Relaxed crystal structures

K4CuO4 (P-421c), relaxed in r2SCAN:
{"group": "P-42_1c", "cell": {"a": 7.18, "c": 6.268}, "sites": [["Cu", "2a", 0, 0, 0], ["K", "8e", 0.4139, 0.2053, -0.0438], ["O", "8e", 0.0714, 0.2031, 0.1597]]}

K3CuO3 (P63/m), relaxed in r2SCAN:
{"group": "P6_3/m", "cell": {"a": 7.623, "c": 5.497}, "sites": [["Cu", "2c", "1/3", "2/3", 0.25], ["K", "6h", 0.3664, 0.2706, 0.25], ["O", "6h", 0.1165, 0.42, 0.25]]}

Cs4CuO4 (P-421c), relaxed in r2SCAN:
{"group": "P-42_1c", "cell": {"a": 8.022, "c": 7.16}, "sites": [["Cu", "2a", 0, 0, 0], ["Cs", "8e", 0.3921, 0.2083, -0.0734], ["O", "8e", 0.0646, 0.1823, 0.1394]]}

Cs4GeO4 (P-421c), relaxed in r2SCAN:
{"group": "P-42_1c", "cell": {"a": 8.06, "c": 7.059}, "sites": [["Ge", "2a", 0, 0, 0], ["Cs", "8e", 0.3951, 0.2086, -0.069], ["O", "8e", 0.058, 0.174, 0.1421]]}

Cs6Cu4O9 (Cm), relaxed in r2SCAN:
{"group": "Cm", "cell": {"a": 11.746, "b": 5.511, "c": 14.936, "beta": 104.24}, "sites": [["Cu", "2a", 0.0398, 0, 0.0852], ["Cu", "2a", 0.1092, 0, 0.2717], ["Cu", "2a", 0.1755, 0, 0.4604], ["Cu", "2a", 0.2595, 0, 0.6492], ["O", "2a", 0.1011, 0, -0.0132], ["O", "2a", 0.9119, 0, -0.0094], ["O", "2a", 0.1777, 0, 0.1742], ["O", "2a", 0.9714, 0, 0.1821], ["O", "2a", 0.2429, 0, 0.3627], ["O", "2a", 0.0398, 0, 0.3681], ["O", "2a", 0.3173, 0, 0.5411], ["O", "2a", 0.1119, 0, 0.5608], ["O", "2a", 0.3606, 0, 0.7571], ["Cs", "2a", 0.7229, 0, 0.0924], ["Cs", "2a", 0.4309, 0, 0.2729], ["Cs", "2a", 0.8521, 0, 0.4557], ["Cs", "2a", 0.5583, 0, 0.6231], ["Cs", "2a", 0.3343, 0, 0.9391], ["Cs", "2a", 0.9606, 0, 0.7955]]}

Cs3Cu2O5 (C2/m), relaxed in r2SCAN:
{"group": "C2/m", "cell": {"a": 11.817, "b": 5.467, "c": 16.498, "beta": 117.44}, "sites": [["Cu", "4i", 0.061, 0, 0.0929], ["Cu", "4i", 0.1744, 0, 0.2774], ["O", "4i", 0.1017, 0, -0.0009], ["O", "4i", 0.2226, 0, 0.1869], ["O", "4i", 0.0132, 0, 0.1831], ["O", "4i", 0.3305, 0, 0.3722], ["O", "4i", 0.1411, 0, 0.3728], ["Cs", "4i", 0.3786, 0, 0.0912], ["Cs", "4i", 0.8554, 0, 0.2755], ["Cs", "4i", 0.6161, 0, 0.4351]]}

Cs3CuO3 (C2/m), relaxed in r2SCAN:
{"group": "C2/m", "cell": {"a": 6.893, "b": 12.938, "c": 7.13, "beta": 95.99}, "sites": [["Cu", "4i", 0.148, 0, 0.1571], ["Cs", "4g", 0, 0.303, 0], ["Cs", "4h", 0, 0.2234, 0.5], ["Cs", "4i", 0.6823, 0, 0.3442], ["O", "8j", 0.2768, 0.1055, 0.2947], ["O", "4g", 0, 0.0916, 0]]}

Cs3CuO3 (C2/m), relaxed in r2SCAN:
{"group": "C2/m", "cell": {"a": 12.634, "b": 5.562, "c": 10.06, "beta": 100.31}, "sites": [["Cu", "4i", 0.0442, 0, 0.1397], ["O", "4i", 0.089, 0, 0.9738], ["O", "4i", 0.1841, 0, 0.2326], ["O", "4i", 0.981, 0, 0.2918], ["Cs", "4i", 0.7119, 0, 0.1245], ["Cs", "4i", 0.4106, 0, 0.2343], ["Cs", "4i", 0.1487, 0, 0.4949]]}
